Relaxed surfaces of Sc3HfIr4 (P4/mmm)

Miller indices refer to the conventional cell with roughly a = 3.2 Å, c = 12.9 Å. A slab's termination, or an adsorbate's site, needn't be the most stable one. Unless it was free, the lattice is the bulk crystal's, which may come from another functional.

A (104) slab (5 Hf, 20 Ir and 15 Sc atoms), relaxed in r2SCAN:
40
Lattice="3.1491 0 0 0 18.5326 0 0 0 24.3348" pbc="T T F"
Sc 0 2.805 7.458
Sc 0 12.106 7.52
Sc 0 16.727 7.502
Hf 0 7.528 7.552
Ir 1.575 0.547 7.719
Ir 1.575 5.215 7.713
Ir 1.575 14.419 7.718
Ir 1.575 9.725 7.757
Sc 0 0.484 9.814
Hf 0 5.164 9.829
Sc 0 14.411 9.835
Ir 1.575 16.731 9.833
Ir 1.575 2.849 9.876
Ir 1.575 7.466 9.878
Sc 0 9.836 9.9
Ir 1.575 12.111 9.85
Ir 1.575 14.426 12.148
Sc 0 16.704 12.106
Ir 1.575 0.546 12.184
Hf 0 2.845 12.167
Ir 1.575 5.144 12.151
Sc 0 7.518 12.229
Ir 1.575 9.797 12.187
Sc 0 12.111 12.167
Sc 0 14.387 14.435
Hf 0 0.526 14.506
Ir 1.575 2.841 14.459
Sc 0 5.206 14.521
Ir 1.575 7.492 14.501
Sc 0 9.811 14.5
Ir 1.575 12.112 14.484
Ir 1.575 16.757 14.457
Ir 1.575 0.476 16.622
Ir 1.575 5.143 16.616
Ir 1.575 9.804 16.617
Ir 1.575 14.497 16.578
Sc 0 7.496 16.833
Sc 0 12.116 16.815
Hf 0 16.695 16.782
Sc 0 2.886 16.877

A (106) slab (6 Hf, 24 Ir and 18 Sc atoms), relaxed in r2SCAN:
48
Lattice="3.1491 0 0 0 23.2765 0 0 0 25.9207" pbc="T T F"
Sc 0 6.697 7.627
Ir 1.575 20.528 8.05
Ir 1.575 8.669 8.237
Sc 0 10.906 8.407
Hf 0 22.615 8.413
Ir 1.575 1.425 9.059
Ir 1.575 13.025 9.111
Sc 0 3.63 9.236
Sc 0 15.209 9.19
Ir 1.575 5.869 9.707
Ir 1.575 17.407 9.897
Hf 0 19.67 10.015
Sc 0 8.154 10.343
Ir 1.575 21.951 10.634
Ir 1.575 10.369 10.758
Sc 0 1 11.168
Sc 0 12.567 11.19
Ir 1.575 3.248 11.574
Ir 1.575 14.84 11.618
Sc 0 5.427 12.035
Hf 0 17.074 12.013
Ir 1.575 19.339 12.382
Ir 1.575 7.672 12.551
Sc 0 21.561 12.905
Sc 0 9.924 13.016
Ir 1.575 0.537 13.37
Ir 1.575 12.146 13.539
Sc 0 2.782 13.886
Hf 0 14.411 13.907
Ir 1.575 4.96 14.347
Ir 1.575 16.646 14.303
Sc 0 18.919 14.731
Sc 0 7.209 14.753
Ir 1.575 21.117 15.162
Ir 1.575 9.534 15.287
Sc 0 0.055 15.578
Hf 0 11.816 15.906
Ir 1.575 14.078 16.023
Ir 1.575 2.34 16.214
Sc 0 4.578 16.684
Sc 0 16.276 16.731
Ir 1.575 18.46 16.81
Ir 1.575 6.784 16.862
Hf 0 8.87 17.508
Sc 0 20.579 17.513
Ir 1.575 22.817 17.684
Ir 1.575 10.957 17.871
Sc 0 1.512 18.294

A (118) slab (8 Hf, 32 Ir and 24 Sc atoms), relaxed in r2SCAN:
64
Lattice="4.4535 0 0 0 22.4082 0 0 0 24.5674" pbc="T T F"
Sc 0 2.282 7.599
Sc 0 13.475 7.648
Hf 0 7.945 7.654
Sc 0 19.063 7.663
Ir 0 5.192 7.789
Ir 0 10.672 7.903
Ir 0 16.28 7.932
Ir 0 21.924 7.926
Hf 2.227 6.015 8.815
Sc 2.227 0.348 8.867
Ir 2.227 8.699 8.899
Sc 2.227 11.616 8.896
Ir 2.227 14.337 8.934
Sc 2.227 17.181 8.926
Ir 2.227 3.123 8.985
Ir 2.227 19.91 8.957
Hf 0 4.226 10.206
Ir 0 1.415 10.299
Ir 0 7.032 10.257
Sc 0 9.86 10.312
Ir 0 12.63 10.292
Sc 0 15.403 10.31
Ir 0 18.215 10.313
Sc 0 20.977 10.281
Ir 2.227 5.189 11.541
Hf 2.227 2.38 11.583
Sc 2.227 8.015 11.601
Ir 2.227 10.802 11.606
Sc 2.227 13.578 11.585
Ir 2.227 16.393 11.627
Sc 2.227 19.155 11.585
Ir 2.227 22.006 11.673
Ir 0 3.338 12.894
Ir 0 8.951 12.94
Hf 0 0.556 12.985
Sc 0 6.189 12.983
Sc 0 11.766 12.983
Ir 0 14.542 12.961
Sc 0 17.329 12.966
Ir 0 20.155 13.026
Ir 2.227 1.521 14.268
Sc 2.227 4.367 14.286
Ir 2.227 7.129 14.255
Sc 2.227 9.941 14.257
Ir 2.227 12.714 14.275
Sc 2.227 15.484 14.256
Ir 2.227 18.312 14.31
Hf 2.227 21.118 14.362
Ir 0 5.434 15.61
Sc 0 8.163 15.641
Ir 0 11.007 15.634
Ir 0 22.221 15.582
Sc 0 2.587 15.7
Sc 0 13.728 15.672
Ir 0 16.645 15.669
Hf 0 19.329 15.752
Ir 2.227 3.42 16.642
Ir 2.227 9.064 16.636
Ir 2.227 14.672 16.664
Ir 2.227 20.152 16.779
Sc 2.227 6.281 16.904
Sc 2.227 11.869 16.919
Hf 2.227 17.399 16.913
Sc 2.227 0.654 16.968

A (207) slab (8 Hf, 32 Ir and 24 Sc atoms), relaxed in r2SCAN:
64
Lattice="3.1491 0 0 0 33.1083 0 0 0 25.3437" pbc="T T F"
Sc 0 33.019 7.621
Ir 1.575 14.095 7.893
Sc 0 12.034 8.033
Ir 1.575 30.985 8.111
Sc 0 28.705 8.229
Ir 1.575 9.753 8.613
Hf 0 7.6 8.761
Ir 1.575 26.481 8.819
Hf 0 24.293 8.854
Sc 0 3.045 9.302
Ir 1.575 5.372 9.288
Sc 0 19.646 9.274
Ir 1.575 22.034 9.283
Ir 1.575 0.717 9.668
Ir 1.575 17.455 9.747
Sc 0 15.032 9.79
Sc 0 31.397 10.235
Ir 1.575 12.585 10.298
Ir 1.575 29.126 10.532
Sc 0 10.316 10.7
Sc 0 26.886 10.948
Ir 1.575 7.941 11.068
Ir 1.575 24.522 11.153
Hf 0 5.67 11.395
Hf 0 22.241 11.404
Ir 1.575 3.314 11.649
Ir 1.575 19.934 11.625
Sc 0 17.575 11.844
Sc 0 0.989 11.961
Ir 1.575 15.257 12.125
Ir 1.575 31.819 12.428
Sc 0 12.999 12.497
Sc 0 29.474 12.846
Ir 1.575 10.654 12.915
Ir 1.575 27.217 13.219
Sc 0 8.376 13.382
Sc 0 24.899 13.5
Ir 1.575 6.052 13.695
Ir 1.575 22.54 13.718
Hf 0 3.695 13.949
Hf 0 20.233 13.94
Ir 1.575 17.951 14.191
Ir 1.575 1.425 14.275
Sc 0 15.588 14.396
Sc 0 32.158 14.644
Ir 1.575 13.347 14.811
Ir 1.575 29.889 15.046
Sc 0 11.076 15.109
Ir 1.575 25.019 15.596
Sc 0 27.442 15.553
Ir 1.575 8.648 15.675
Sc 0 6.321 16.041
Ir 1.575 3.993 16.056
Ir 1.575 20.439 16.061
Sc 0 22.828 16.069
Ir 1.575 15.993 16.524
Hf 0 18.181 16.489
Hf 0 1.765 16.583
Ir 1.575 32.721 16.731
Sc 0 13.769 17.115
Ir 1.575 11.488 17.233
Sc 0 30.44 17.31
Ir 1.575 28.379 17.451
Sc 0 9.455 17.722
